Relaxed crystal structures

Bi4O9 (R-3m), relaxed in r2SCAN:
{"group": "R-3m", "cell": {"a": 9.695, "c": 14.982}, "sites": [["Bi", "6c", 0, 0, 0.3339], ["Bi", "18g", 0.3313, 0, 0.5], ["O", "18h", 0.1297, -0.1297, 0.0913], ["O", "18h", 0.1172, -0.1172, 0.4201], ["O", "18h", 0.1173, -0.1173, 0.7598]]}
